Relaxed structures from a DFT study of these cases:
- atomic P on the Si-terminated tetragonal MoSi2(112) surface; 1.2 P atoms/nm²
- subsurface interstitial P under the Si-terminated tetragonal MoSi2(112) surface; 1.2 P atoms/nm²
- inward diffusion of P at the Si-terminated tetragonal MoSi2(112) surface; 1.2 P atoms/nm²
- outward diffusion of P at the Si-terminated tetragonal MoSi2(112) surface; 1.2 P atoms/nm²
- the transition state for diffusion of P into the Si-terminated tetragonal MoSi2(112) surface; 1.2 P atoms/nm²

They can include metastable forms, forms that only their symmetry keeps from distorting, and reference structures, such as a clean host or a free molecule. Many lattices were held, and may come from another functional. Learned potentials proposed many of the starting structures, and made any amorphous part.

A slab (20 Mo, 1 P and 48 Si atoms), relaxed in rev-vdW-DF2 with the first 20 atoms held:
69
Lattice="9.0932 0 0 -4.5466 9.0856 0 0 0 24" pbc="T T F"
Si 2.273 3.452 5.5
Si 6.82 3.452 5.5
Si -2.273 7.995 5.5
Si 2.273 7.995 5.5
Si 0 2.289 6.172
Si 4.546 2.289 6.172
Si 0 6.832 6.172
Si 4.546 6.832 6.172
Mo 2.273 1.168 6.82
Mo 6.82 1.168 6.82
Mo -2.273 5.711 6.82
Mo 2.273 5.711 6.82
Si 0 0.047 7.468
Si 4.546 0.047 7.468
Si 0 4.59 7.468
Si 4.546 4.59 7.468
Si 2.273 3.426 8.141
Si 6.82 3.426 8.141
Si -2.273 7.969 8.141
Si 2.273 7.969 8.141
Mo 0 2.296 8.801
Mo 4.546 2.294 8.799
Mo 0 6.835 8.804
Mo 4.548 6.838 8.799
Si 2.272 1.163 9.398
Si 6.82 1.162 9.399
Si -2.274 5.704 9.402
Si 2.274 5.706 9.404
Si -0.001 0.01 10.101
Si 4.548 0.006 10.095
Si -0.002 4.546 10.098
Si 4.546 4.549 10.093
Mo 2.268 3.431 10.753
Mo 6.821 3.43 10.761
Mo -2.276 7.962 10.753
Mo 2.274 7.965 10.752
Si -0.006 2.313 11.435
Si 4.547 2.305 11.413
Si 0.006 6.836 11.428
Si 4.545 6.845 11.427
Si 2.272 1.145 12.068
Si 6.82 1.15 12.079
Si -2.283 5.675 12.062
Si 2.275 5.68 12.077
Mo -0.001 0.029 12.721
Mo 4.541 0.014 12.7
Mo 4.55 4.556 12.726
Mo -0.011 4.552 12.78
Si 2.26 3.409 13.316
Si -2.251 7.947 13.289
Si 2.271 7.945 13.31
Si 6.821 3.417 13.376
Si 4.537 2.258 14.078
Si -0.019 2.256 14.166
Si 4.543 6.841 14.156
Si -0.006 6.855 14.206
Mo 2.281 1.139 14.637
Mo 6.79 1.11 14.628
Mo 2.308 5.661 14.635
Mo -2.288 5.674 14.665
Si 4.497 0.028 15.312
Si 9.005 0.048 15.328
Si 4.564 4.58 15.322
Si 0.17 4.565 15.355
Si -2.555 7.926 15.739
Si 2.465 3.339 15.807
Si 2.062 7.887 15.806
Si 6.524 3.241 15.919
P -1.329 4.787 16.947

A slab (20 Mo, 1 P and 48 Si atoms), relaxed in rev-vdW-DF2 with the first 20 atoms held:
69
Lattice="9.0932 0 0 -4.5466 9.0856 0 0 0 24" pbc="T T F"
Si 2.273 3.452 5.5
Si 6.82 3.452 5.5
Si -2.273 7.995 5.5
Si 2.273 7.995 5.5
Si 0 2.289 6.172
Si 4.546 2.289 6.172
Si 0 6.832 6.172
Si 4.546 6.832 6.172
Mo 2.273 1.168 6.82
Mo 6.82 1.168 6.82
Mo -2.273 5.711 6.82
Mo 2.273 5.711 6.82
Si 0 0.047 7.468
Si 4.546 0.047 7.468
Si 0 4.59 7.468
Si 4.546 4.59 7.468
Si 2.273 3.426 8.141
Si 6.82 3.426 8.141
Si -2.273 7.969 8.141
Si 2.273 7.969 8.141
Mo 0.001 2.294 8.799
Mo 4.547 2.295 8.8
Mo -0.001 6.838 8.798
Mo 4.547 6.835 8.803
Si 2.273 1.163 9.399
Si 6.819 1.161 9.4
Si -2.273 5.703 9.401
Si 2.272 5.706 9.404
Si -0.001 0.005 10.098
Si 4.548 0.01 10.099
Si 0 4.549 10.093
Si 4.548 4.546 10.098
Mo 2.277 3.43 10.751
Mo 6.815 3.429 10.761
Mo -2.275 7.962 10.752
Mo 2.273 7.965 10.753
Si -0.003 2.304 11.414
Si 4.55 2.312 11.436
Si 0.005 6.845 11.428
Si 4.544 6.835 11.427
Si 2.274 1.145 12.068
Si 6.82 1.149 12.083
Si -2.261 5.674 12.057
Si 2.266 5.68 12.078
Mo -0.001 0.012 12.714
Mo 4.542 0.029 12.713
Mo -0.005 4.553 12.723
Mo 4.557 4.558 12.782
Si 2.281 3.406 13.314
Si -2.258 7.946 13.285
Si 2.276 7.945 13.308
Si 6.811 3.416 13.372
Si 0 2.261 14.075
Si 4.56 2.26 14.18
Si 4.515 6.841 14.19
Si -0.031 6.851 14.174
Mo 2.258 1.137 14.634
Mo 6.828 1.107 14.635
Mo 2.235 5.659 14.635
Mo -2.255 5.672 14.656
Si 4.488 0.045 15.318
Si 9.023 0.057 15.328
Si -0.024 4.577 15.319
Si 4.367 4.556 15.363
Si -2.555 7.913 15.731
Si 2.078 3.335 15.806
Si 2.007 7.882 15.795
Si 7.1 3.262 15.91
P 5.868 4.812 16.952

A slab (20 Mo, 1 P and 48 Si atoms), relaxed in rev-vdW-DF2 with the first 20 atoms held:
69
Lattice="9.0932 0 0 -4.5466 9.0856 0 0 0 24" pbc="T T F"
Si 2.273 3.452 5.5
Si 6.82 3.452 5.5
Si -2.273 7.995 5.5
Si 2.273 7.995 5.5
Si 0 2.289 6.172
Si 4.546 2.289 6.172
Si 0 6.832 6.172
Si 4.546 6.832 6.172
Mo 2.273 1.168 6.82
Mo 6.82 1.168 6.82
Mo -2.273 5.711 6.82
Mo 2.273 5.711 6.82
Si 0 0.047 7.468
Si 4.546 0.047 7.468
Si 0 4.59 7.468
Si 4.546 4.59 7.468
Si 2.273 3.426 8.141
Si 6.82 3.426 8.141
Si -2.273 7.969 8.141
Si 2.273 7.969 8.141
Mo 0.002 2.298 8.801
Mo 4.545 2.3 8.796
Mo -0.002 6.839 8.789
Mo 4.55 6.831 8.81
Si 2.265 5.7 9.345
Si 2.273 1.16 9.402
Si 6.82 1.171 9.399
Si -2.273 5.706 9.411
Si -0.001 0.006 10.102
Si 4.544 0.022 10.101
Si -0.004 4.545 10.091
Si 4.558 4.542 10.124
Mo -2.282 7.967 10.746
Mo 2.273 7.971 10.704
Mo 2.287 3.419 10.763
Mo 6.817 3.43 10.772
Si -0.029 6.85 11.397
Si 0.031 2.291 11.451
Si 4.537 2.317 11.459
Si 4.565 6.84 11.477
Si 2.354 5.657 11.834
Si 2.279 1.157 12.108
Si 6.825 1.163 12.063
Si -2.255 5.679 12.11
Mo 4.533 0.033 12.704
Mo 0.01 4.513 12.684
Mo 4.542 9.063 12.739
Mo 4.549 4.555 12.846
Si 2.277 8.063 13.226
Si -2.299 7.922 13.296
Si 6.867 3.376 13.371
Si 2.313 3.433 13.557
P 1.536 6.027 13.93
Si 4.6 2.239 14.175
Si 0.06 2.309 14.203
Si -0.268 7.17 14.449
Si 4.565 6.71 14.459
Mo -2.179 5.633 14.65
Mo 6.888 1.033 14.659
Mo 2.302 1.05 14.665
Si 0.056 0.07 15.341
Si 4.624 0.141 15.459
Si 4.879 4.323 15.532
Si 0.059 4.505 15.46
Mo 2.696 5.345 15.734
Si 7.032 3.225 15.889
Si -2.482 7.813 15.856
Si 2.615 7.83 16.016
Si 2.22 3.008 16.134

A slab (20 Mo, 1 P and 48 Si atoms), relaxed in rev-vdW-DF2 with the first 20 atoms held:
69
Lattice="9.0932 0 0 -4.5466 9.0856 0 0 0 24" pbc="T T F"
Si 2.273 3.452 5.5
Si 6.82 3.452 5.5
Si -2.273 7.995 5.5
Si 2.273 7.995 5.5
Si 0 2.289 6.172
Si 4.546 2.289 6.172
Si 0 6.832 6.172
Si 4.546 6.832 6.172
Mo 2.273 1.168 6.82
Mo 6.82 1.168 6.82
Mo -2.273 5.711 6.82
Mo 2.273 5.711 6.82
Si 0 0.047 7.468
Si 4.546 0.047 7.468
Si 0 4.59 7.468
Si 4.546 4.59 7.468
Si 2.273 3.426 8.141
Si 6.82 3.426 8.141
Si -2.273 7.969 8.141
Si 2.273 7.969 8.141
Mo 0 2.298 8.818
Mo 4.547 2.298 8.818
Mo 0.007 6.838 8.811
Mo 4.54 6.838 8.811
Si -2.274 5.707 9.301
Si 6.819 1.149 9.399
Si 2.274 1.174 9.412
Si 2.273 5.703 9.418
Si 0.003 0.007 10.114
Si 4.544 0.007 10.114
Si 0.018 4.55 10.101
Si 4.529 4.55 10.101
Mo 6.819 3.412 10.742
Mo -2.274 7.987 10.736
Mo 2.274 3.428 10.797
Mo 2.273 7.958 10.771
Si -0.003 2.288 11.472
Si 4.549 2.288 11.472
Si 0.02 6.853 11.469
Si 4.526 6.852 11.466
Si -2.271 5.709 11.72
Si 2.275 1.139 12.113
Si 6.819 1.071 12.071
Si 2.271 5.697 12.147
Mo -0.056 4.544 12.734
Mo 4.602 4.55 12.735
Mo -4.531 9.07 12.777
Mo -0.015 9.072 12.777
Si 6.822 3.219 13.236
Si 2.271 3.44 13.355
Si 2.273 7.943 13.367
Si -2.271 7.98 13.356
P -2.276 5.452 13.883
Si -0.001 2.372 14.281
Si 4.549 2.38 14.279
Si -0.067 6.884 14.626
Si 4.592 6.885 14.576
Mo 2.276 1.14 14.686
Mo 6.817 1.182 14.687
Mo 2.272 5.701 14.7
Si -0.032 0.116 15.392
Si 4.566 0.126 15.392
Si 0.011 4.562 15.501
Si 4.542 4.578 15.501
Si 2.279 3.371 15.854
Si 2.239 7.919 15.853
Mo -2.255 5.716 16.115
Si 6.797 3.228 16.16
Si -2.312 8.197 16.192

A slab (20 Mo, 1 P and 48 Si atoms), relaxed in rev-vdW-DF2 with the first 20 atoms held:
69
Lattice="9.0932 0 0 -4.5466 9.0856 0 0 0 24" pbc="T T F"
Si 2.273 3.452 5.5
Si 6.82 3.452 5.5
Si -2.273 7.995 5.5
Si 2.273 7.995 5.5
Si 0 2.289 6.172
Si 4.546 2.289 6.172
Si 0 6.832 6.172
Si 4.546 6.832 6.172
Mo 2.273 1.168 6.82
Mo 6.82 1.168 6.82
Mo -2.273 5.711 6.82
Mo 2.273 5.711 6.82
Si 0 0.047 7.468
Si 4.546 0.047 7.468
Si 0 4.59 7.468
Si 4.546 4.59 7.468
Si 2.273 3.426 8.141
Si 6.82 3.426 8.141
Si -2.273 7.969 8.141
Si 2.273 7.969 8.141
Mo 0.003 2.297 8.789
Mo 4.544 2.288 8.81
Mo 0.002 6.842 8.797
Mo 4.545 6.842 8.801
Si 6.828 1.157 9.344
Si 2.273 1.163 9.411
Si -2.274 5.714 9.399
Si 2.273 5.703 9.403
Si 0.006 0.002 10.092
Si 4.535 -0.001 10.123
Si 4.548 4.549 10.102
Si 0.005 4.565 10.1
Mo 2.28 3.424 10.747
Mo 6.82 3.427 10.704
Mo -2.271 7.973 10.771
Mo 2.259 7.961 10.764
Si 0.029 2.308 11.397
Si 4.527 2.296 11.476
Si 4.514 6.833 11.451
Si 0.008 6.859 11.459
Si 6.74 1.115 11.833
Si 2.254 1.136 12.11
Si -2.28 5.705 12.061
Si 2.266 5.7 12.11
Mo 4.549 4.516 12.739
Mo 0.012 4.576 12.704
Mo 4.537 9.057 12.685
Mo 4.545 0.013 12.843
Si 6.813 3.52 13.227
Si 2.296 3.381 13.298
Si -2.32 7.919 13.367
Si 2.234 7.978 13.553
P 7.561 1.487 13.93
Si -0.053 6.786 14.176
Si 4.487 6.853 14.2
Si 4.53 2.176 14.433
Si 0.27 2.63 14.465
Mo 2.182 1.091 14.649
Mo -2.342 5.576 14.657
Mo 2.245 5.596 14.666
Si 4.491 4.623 15.344
Si -0.078 4.689 15.461
Si -0.326 8.871 15.53
Si 4.491 9.05 15.46
Mo 6.398 0.81 15.734
Si 2.504 3.267 15.854
Si -2.478 7.769 15.878
Si 6.466 3.296 16.018
Si 2.306 7.556 16.131

A slab (20 Mo, 1 P and 48 Si atoms), relaxed in rev-vdW-DF2 with the first 20 atoms held:
69
Lattice="9.0932 0 0 -4.5466 9.0856 0 0 0 24" pbc="T T F"
Si 2.273 3.452 5.5
Si 6.82 3.452 5.5
Si -2.273 7.995 5.5
Si 2.273 7.995 5.5
Si 0 2.289 6.172
Si 4.546 2.289 6.172
Si 0 6.832 6.172
Si 4.546 6.832 6.172
Mo 2.273 1.168 6.82
Mo 6.82 1.168 6.82
Mo -2.273 5.711 6.82
Mo 2.273 5.711 6.82
Si 0 0.047 7.468
Si 4.546 0.047 7.468
Si 0 4.59 7.468
Si 4.546 4.59 7.468
Si 2.273 3.426 8.141
Si 6.82 3.426 8.141
Si -2.273 7.969 8.141
Si 2.273 7.969 8.141
Mo 0 2.296 8.801
Mo 4.547 2.298 8.806
Mo 0.001 6.836 8.795
Mo 4.547 6.837 8.802
Si 2.273 1.165 9.405
Si 6.82 1.165 9.405
Si -2.275 5.705 9.401
Si 2.276 5.705 9.401
Si 0 0.007 10.094
Si 4.546 0.014 10.096
Si 0 4.542 10.101
Si 4.547 4.547 10.097
Mo 2.264 3.427 10.764
Mo 6.83 3.427 10.764
Mo -2.273 7.969 10.756
Mo 2.273 7.97 10.756
Si 0.001 2.295 11.423
Si 4.546 2.304 11.437
Si 0 6.839 11.354
Si 4.547 6.847 11.421
Si 2.282 1.14 12.081
Si 6.809 1.14 12.082
Si -2.295 5.692 12.074
Si 2.298 5.692 12.071
Mo 0 0.015 12.72
Mo 4.547 4.553 12.717
Mo -0.001 9.068 12.719
Mo 0.001 4.594 12.765
Si 2.269 3.413 13.343
Si 6.824 3.414 13.339
Si -2.296 7.966 13.36
Si 2.295 7.967 13.353
P 0.001 6.813 13.968
Si -0.003 2.269 14.155
Si 4.543 2.332 14.188
Si 4.548 6.824 14.184
Mo 2.29 1.106 14.647
Mo -2.239 5.693 14.627
Mo 2.235 5.693 14.621
Mo 6.803 1.109 14.653
Si 0.004 0.054 15.307
Si 4.547 0.077 15.313
Si 4.528 4.583 15.328
Si -0.01 4.455 15.412
Si 2.282 3.33 15.869
Si 6.697 3.341 15.855
Si -2.479 7.903 15.979
Si 2.5 7.9 15.959
Si 0.008 6.786 16.348

A slab (20 Mo, 1 P and 48 Si atoms), relaxed in rev-vdW-DF2 with the first 20 atoms held:
69
Lattice="9.0932 0 0 -4.5466 9.0856 0 0 0 24" pbc="T T F"
Si 2.273 3.452 5.5
Si 6.82 3.452 5.5
Si -2.273 7.995 5.5
Si 2.273 7.995 5.5
Si 0 2.289 6.172
Si 4.546 2.289 6.172
Si 0 6.832 6.172
Si 4.546 6.832 6.172
Mo 2.273 1.168 6.82
Mo 6.82 1.168 6.82
Mo -2.273 5.711 6.82
Mo 2.273 5.711 6.82
Si 0 0.047 7.468
Si 4.546 0.047 7.468
Si 0 4.59 7.468
Si 4.546 4.59 7.468
Si 2.273 3.426 8.141
Si 6.82 3.426 8.141
Si -2.273 7.969 8.141
Si 2.273 7.969 8.141
Mo 0 2.291 8.839
Mo 4.547 2.298 8.807
Mo 0 6.847 8.801
Mo 4.547 6.834 8.802
Si 2.284 1.156 9.399
Si 6.809 1.156 9.398
Si -2.278 5.709 9.406
Si 2.278 5.709 9.407
Si 4.547 0.005 10.101
Si 4.547 4.548 10.097
Si 0 4.593 10.07
Si 4.547 9.07 10.086
Mo 2.251 3.415 10.76
Mo 6.842 3.414 10.76
Mo -2.283 7.97 10.76
Mo 2.284 7.969 10.76
P 0 2.334 11.375
Si 4.547 2.308 11.428
Si 4.545 6.842 11.435
Si -0.001 6.852 11.443
Si 2.309 1.141 12.086
Si 6.785 1.141 12.086
Si -2.268 5.681 12.082
Si 2.267 5.679 12.085
Mo 0.001 0.043 12.721
Mo 4.546 0.005 12.708
Mo 0 4.508 12.686
Mo 4.546 4.553 12.718
Si -2.282 7.953 13.335
Si 2.278 7.953 13.332
Si 2.283 3.412 13.365
Si 6.813 3.414 13.367
Si 0.003 2.283 14.022
Si 4.548 2.289 14.201
Si 4.548 6.832 14.181
Si 0.001 6.888 14.231
Mo 2.275 1.128 14.63
Mo 6.822 1.128 14.629
Mo 2.256 5.65 14.648
Mo -2.262 5.654 14.638
Si 4.558 0.037 15.322
Si -0.004 4.572 15.276
Si 4.546 4.584 15.311
Si -4.535 9.078 15.368
Si 2.285 7.878 15.848
Si 2.435 3.351 15.941
Si 6.643 3.358 15.944
Si -2.184 7.875 15.857
Si -0.058 2.244 16.507

A slab (20 Mo, 1 P and 48 Si atoms), relaxed in rev-vdW-DF2 with the first 20 atoms held:
69
Lattice="9.0932 0 0 -4.5466 9.0856 0 0 0 24" pbc="T T F"
Si 2.273 3.452 5.5
Si 6.82 3.452 5.5
Si -2.273 7.995 5.5
Si 2.273 7.995 5.5
Si 0 2.289 6.172
Si 4.546 2.289 6.172
Si 0 6.832 6.172
Si 4.546 6.832 6.172
Mo 2.273 1.168 6.82
Mo 6.82 1.168 6.82
Mo -2.273 5.711 6.82
Mo 2.273 5.711 6.82
Si 0 0.047 7.468
Si 4.546 0.047 7.468
Si 0 4.59 7.468
Si 4.546 4.59 7.468
Si 2.273 3.426 8.141
Si 6.82 3.426 8.141
Si -2.273 7.969 8.141
Si 2.273 7.969 8.141
Mo 0 2.292 8.802
Mo 4.547 2.304 8.801
Mo 0 6.833 8.839
Mo 4.547 6.841 8.808
Si 2.269 1.166 9.406
Si 6.824 1.166 9.406
Si -2.284 5.698 9.398
Si 2.284 5.699 9.398
Si 0 0.006 10.097
Si 4.547 0.05 10.07
Si 0 4.527 10.086
Si 4.547 4.548 10.101
Mo 2.263 3.427 10.76
Mo 6.83 3.426 10.76
Mo -2.251 7.957 10.76
Mo 2.251 7.957 10.76
Si 0 2.299 11.435
Si 4.546 2.309 11.443
P 0 6.877 11.374
Si 4.547 6.85 11.428
Si 2.278 1.137 12.083
Si 6.813 1.137 12.084
Si -2.308 5.684 12.087
Si 2.309 5.684 12.085
Mo -0.001 0.01 12.718
Mo 4.546 4.547 12.707
Mo -0.001 4.586 12.72
Mo -0.001 9.051 12.685
Si 2.266 3.41 13.333
Si 6.826 3.41 13.333
Si -2.283 7.955 13.369
Si 2.281 7.956 13.363
Si -0.002 6.826 14.021
Si -0.003 2.289 14.181
Si 4.544 2.345 14.231
Si 4.547 6.831 14.201
Mo 2.286 1.108 14.64
Mo 6.805 1.109 14.646
Mo -2.276 5.669 14.632
Mo 2.27 5.672 14.626
Si 0.002 0.04 15.312
Si 4.546 0.029 15.276
Si 4.535 4.578 15.322
Si -0.006 4.536 15.366
Si 2.269 3.332 15.854
Si 6.743 3.336 15.85
Si 2.444 7.897 15.936
Si -2.439 7.898 15.95
Si 0.031 6.787 16.507

A slab (20 Mo, 1 P and 48 Si atoms), relaxed in rev-vdW-DF2 with the first 20 atoms held:
69
Lattice="9.0932 0 0 -4.5466 9.0856 0 0 0 24" pbc="T T F"
Si 2.273 3.452 5.5
Si 6.82 3.452 5.5
Si -2.273 7.995 5.5
Si 2.273 7.995 5.5
Si 0 2.289 6.172
Si 4.546 2.289 6.172
Si 0 6.832 6.172
Si 4.546 6.832 6.172
Mo 2.273 1.168 6.82
Mo 6.82 1.168 6.82
Mo -2.273 5.711 6.82
Mo 2.273 5.711 6.82
Si 0 0.047 7.468
Si 4.546 0.047 7.468
Si 0 4.59 7.468
Si 4.546 4.59 7.468
Si 2.273 3.426 8.141
Si 6.82 3.426 8.141
Si -2.273 7.969 8.141
Si 2.273 7.969 8.141
Mo 0 2.295 8.803
Mo 4.547 2.296 8.805
Mo -0.001 6.835 8.805
Mo 4.548 6.835 8.805
Si 2.273 1.159 9.409
Si 6.82 1.165 9.403
Si -2.275 5.7 9.379
Si 2.274 5.706 9.399
Si 0.005 0.006 10.096
Si 4.54 0.011 10.097
Si 0.007 4.546 10.097
Si 4.539 4.547 10.087
Mo 2.275 7.976 10.749
Mo 2.266 3.424 10.761
Mo 6.828 3.451 10.767
Mo -2.277 7.951 10.763
Si 0.001 2.301 11.427
Si 4.55 2.311 11.435
Si 0.023 6.852 11.39
Si 4.525 6.852 11.42
Si 2.275 1.138 12.083
Si 6.818 1.138 12.076
P -2.286 5.663 12.094
Si 2.286 5.685 12.074
Mo 0.001 0.015 12.725
Mo 4.543 0.005 12.714
Mo -0.03 4.578 12.729
Mo 4.576 4.565 12.691
Si 2.283 3.414 13.322
Si 2.263 7.959 13.338
Si 6.822 3.373 13.358
Si -2.273 7.972 13.365
Si -0.003 6.834 14.036
Si -0.013 2.288 14.165
Si 4.536 2.319 14.205
Si 4.535 6.847 14.193
Mo 6.814 1.112 14.648
Mo -2.306 5.668 14.571
Mo 2.276 5.67 14.6
Mo 2.286 1.104 14.656
Si 0.013 0.049 15.315
Si 4.557 0.022 15.314
Si 4.498 4.584 15.305
Si -0.059 4.618 15.415
Si 2.043 3.329 15.81
Si 6.58 3.34 15.855
Si -2.429 7.866 15.917
Si 2.513 7.887 15.89
Si 0.369 6.815 16.574

A slab (20 Mo, 1 P and 48 Si atoms), relaxed in rev-vdW-DF2 with the first 20 atoms held:
69
Lattice="9.0932 0 0 -4.5466 9.0856 0 0 0 24" pbc="T T F"
Si 2.273 3.452 5.5
Si 6.82 3.452 5.5
Si -2.273 7.995 5.5
Si 2.273 7.995 5.5
Si 0 2.289 6.172
Si 4.546 2.289 6.172
Si 0 6.832 6.172
Si 4.546 6.832 6.172
Mo 2.273 1.168 6.82
Mo 6.82 1.168 6.82
Mo -2.273 5.711 6.82
Mo 2.273 5.711 6.82
Si 0 0.047 7.468
Si 4.546 0.047 7.468
Si 0 4.59 7.468
Si 4.546 4.59 7.468
Si 2.273 3.426 8.141
Si 6.82 3.426 8.141
Si -2.273 7.969 8.141
Si 2.273 7.969 8.141
Mo -0.003 2.291 8.816
Mo 4.548 2.278 8.844
Mo -0.007 6.823 8.809
Mo 4.557 6.848 8.85
Si 2.268 1.163 9.387
Si 6.833 1.165 9.406
Si -2.275 5.71 9.423
Si 2.269 5.703 9.402
Si 0.07 9.04 10.007
Si 9.079 0.004 10.102
Si -0.011 4.547 10.102
Si 4.533 4.566 10.115
Mo 2.239 3.44 10.744
Mo 6.804 3.423 10.785
Mo 2.271 7.946 10.774
Mo -2.207 7.999 10.831
Si -0.128 2.339 11.428
Si 4.524 2.37 11.41
Si 0.043 6.77 11.372
Si 4.554 6.819 11.468
Si 1.951 1.268 11.956
Si 6.831 1.115 12.114
Si -2.252 5.693 12.149
Si 2.308 5.669 12.136
P 3.888 0.26 12.491
Mo 4.519 9.053 12.708
Mo 4.578 4.511 12.75
Mo 0.008 4.577 12.759
Si 2.282 3.399 13.334
Si 2.214 7.941 13.336
Si 6.825 3.401 13.42
Si -2.445 7.87 13.489
Si -0.015 2.295 14.231
Si 4.506 6.797 14.197
Mo 2.211 1.164 14.447
Si 4.593 2.386 14.442
Si 0.094 6.522 14.397
Mo 6.843 1.101 14.639
Mo 2.389 5.529 14.717
Mo -2.261 5.679 14.728
Mo -0.104 8.896 14.774
Si 9.061 0.025 15.325
Si 4.632 4.557 15.417
Si 0.045 4.427 15.466
Si 1.851 7.734 15.802
Si 2.434 3.171 15.916
Si 6.955 3.295 15.988
Si -2.522 8.058 16.193
Si 3.353 0.837 16.914

A slab (20 Mo, 1 P and 48 Si atoms), relaxed in rev-vdW-DF2 with the first 20 atoms held:
69
Lattice="9.0932 0 0 -4.5466 9.0856 0 0 0 24" pbc="T T F"
Si 2.273 3.452 5.5
Si 6.82 3.452 5.5
Si -2.273 7.995 5.5
Si 2.273 7.995 5.5
Si 0 2.289 6.172
Si 4.546 2.289 6.172
Si 0 6.832 6.172
Si 4.546 6.832 6.172
Mo 2.273 1.168 6.82
Mo 6.82 1.168 6.82
Mo -2.273 5.711 6.82
Mo 2.273 5.711 6.82
Si 0 0.047 7.468
Si 4.546 0.047 7.468
Si 0 4.59 7.468
Si 4.546 4.59 7.468
Si 2.273 3.426 8.141
Si 6.82 3.426 8.141
Si -2.273 7.969 8.141
Si 2.273 7.969 8.141
Mo 0.001 2.293 8.795
Mo 4.547 2.293 8.796
Mo 0.001 6.84 8.796
Mo 4.547 6.839 8.798
Si 2.273 1.161 9.401
Si 6.821 1.162 9.403
Si -2.273 5.707 9.406
Si 2.273 5.708 9.406
Si -0.001 0.004 10.096
Si 4.547 0.005 10.105
Si 0 4.548 10.09
Si 4.549 4.554 10.094
Mo 2.272 3.429 10.75
Mo 6.825 3.429 10.748
Mo -2.265 7.968 10.756
Mo 2.265 7.968 10.759
Si -0.002 2.3 11.405
Si 4.549 2.307 11.388
Si 0 6.842 11.425
Si 4.544 6.848 11.43
Si 2.264 1.147 12.075
Si 6.827 1.151 12.085
Si -2.277 5.682 12.08
Si 2.274 5.686 12.085
Mo -0.005 0.008 12.706
Mo 4.546 0.028 12.745
Mo -0.002 4.549 12.726
Mo 4.552 4.549 12.716
Si 2.291 3.417 13.335
Si -2.279 7.955 13.32
Si 2.273 7.96 13.335
Si 6.824 3.417 13.366
Si 4.566 2.289 14.006
Si 0.005 2.256 14.096
Si -0.006 6.826 14.168
Si 4.544 6.869 14.206
Mo 2.267 1.135 14.629
Mo 6.839 1.17 14.643
Mo -2.284 5.644 14.658
Mo 2.272 5.649 14.656
Si 0.005 0.039 15.319
Si -0.019 4.565 15.283
Si 4.549 4.572 15.31
Si 4.548 0.019 15.385
Si -2.289 7.868 15.821
Si 2.309 7.896 15.838
Si 2.158 3.362 15.878
P 7.203 3.37 15.995
Si 4.333 2.25 16.507

A slab (20 Mo, 1 P and 48 Si atoms), relaxed in rev-vdW-DF2 with the first 20 atoms held:
69
Lattice="9.0932 0 0 -4.5466 9.0856 0 0 0 24" pbc="T T F"
Si 2.273 3.452 5.5
Si 6.82 3.452 5.5
Si -2.273 7.995 5.5
Si 2.273 7.995 5.5
Si 0 2.289 6.172
Si 4.546 2.289 6.172
Si 0 6.832 6.172
Si 4.546 6.832 6.172
Mo 2.273 1.168 6.82
Mo 6.82 1.168 6.82
Mo -2.273 5.711 6.82
Mo 2.273 5.711 6.82
Si 0 0.047 7.468
Si 4.546 0.047 7.468
Si 0 4.59 7.468
Si 4.546 4.59 7.468
Si 2.273 3.426 8.141
Si 6.82 3.426 8.141
Si -2.273 7.969 8.141
Si 2.273 7.969 8.141
Mo 0.006 2.295 8.77
Mo 4.539 2.288 8.82
Mo 4.554 6.829 8.83
Mo -0.006 6.848 8.853
Si 2.308 1.17 9.44
Si 6.789 1.17 9.375
Si -2.275 5.715 9.436
Si 2.283 5.689 9.439
Si -4.398 9.073 9.862
Si 4.549 4.543 10.118
Si -0.005 4.566 10.088
Si -0.006 9.084 10.148
Mo 6.789 3.442 10.746
Mo 2.286 3.385 10.8
Mo 2.26 7.918 10.76
Mo -2.278 7.959 10.907
Si 0.008 2.416 11.347
Si 4.475 2.289 11.431
Si 0.052 6.803 11.506
Si 4.583 6.793 11.507
P 8.433 0.268 11.876
Si 6.57 1.336 12.143
Si 2.313 5.636 12.143
Si -2.198 5.615 12.153
Si 2.306 1.091 12.287
Mo 0.068 4.455 12.739
Mo 4.614 0.003 12.767
Mo 4.611 4.496 12.751
Si 6.921 3.386 13.412
Si 2.126 7.826 13.414
Si 2.369 3.364 13.453
Si -1.852 7.714 13.483
Mo -4.029 8.905 13.723
Si 4.688 6.535 14.165
Si 0.118 2.281 14.285
Si 4.672 2.26 14.272
Mo 6.95 1.064 14.683
Mo 2.37 5.588 14.716
Mo -2.132 5.535 14.771
Si 0.13 6.893 14.812
Mo 2.485 1.133 14.892
Si 0.13 4.466 15.348
Si 4.647 4.429 15.403
Si 4.722 0.086 15.523
Si 3.211 7.87 15.649
Si 6.926 3.236 15.942
Si -2.748 7.83 15.909
Si 2.332 3.365 16.02
Si 0.133 0.577 16.35
